Relaxed crystal structures

MnNiGe (P4/nmm), relaxed in r2SCAN:
{"group": "P4/nmm", "origin": 2, "cell": {"a": 3.643, "c": 6.082}, "sites": [["Ni", "2a", 0.75, 0.25, 0], ["Mn", "2c", 0.25, 0.25, 0.3306], ["Ge", "2c", 0.25, 0.25, 0.744]]}

MnNiGe (P4/nmm), relaxed in PBE:
{"group": "P4/nmm", "origin": 2, "cell": {"a": 3.579, "c": 6.173}, "sites": [["Ni", "2a", 0.75, 0.25, 0], ["Mn", "2c", 0.25, 0.25, 0.3411], ["Ge", "2c", 0.25, 0.25, 0.7392]]}

MnBeGe (P4/nmm), relaxed in r2SCAN:
{"group": "P4/nmm", "origin": 2, "cell": {"a": 3.651, "c": 5.948}, "sites": [["Be", "2a", 0.75, 0.25, 0], ["Mn", "2c", 0.25, 0.25, 0.3092], ["Ge", "2c", 0.25, 0.25, 0.737]]}

MnNiGa (P4/nmm), relaxed in r2SCAN:
{"group": "P4/nmm", "origin": 2, "cell": {"a": 3.694, "c": 6.121}, "sites": [["Ni", "2a", 0.75, 0.25, 0], ["Mn", "2c", 0.25, 0.25, 0.3175], ["Ga", "2c", 0.25, 0.25, 0.7494]]}

MnCuGe (P4/nmm), relaxed in r2SCAN:
{"group": "P4/nmm", "origin": 2, "cell": {"a": 3.706, "c": 6.302}, "sites": [["Cu", "2a", 0.75, 0.25, 0], ["Mn", "2c", 0.25, 0.25, 0.335], ["Ge", "2c", 0.25, 0.25, 0.7346]]}

Mn2Ga (P4/nmm), relaxed in r2SCAN:
{"group": "P4/nmm", "origin": 2, "cell": {"a": 3.724, "c": 6.652}, "sites": [["Mn", "2a", 0.75, 0.25, 0], ["Mn", "2c", 0.25, 0.25, 0.3341], ["Ga", "2c", 0.25, 0.25, 0.7291]]}
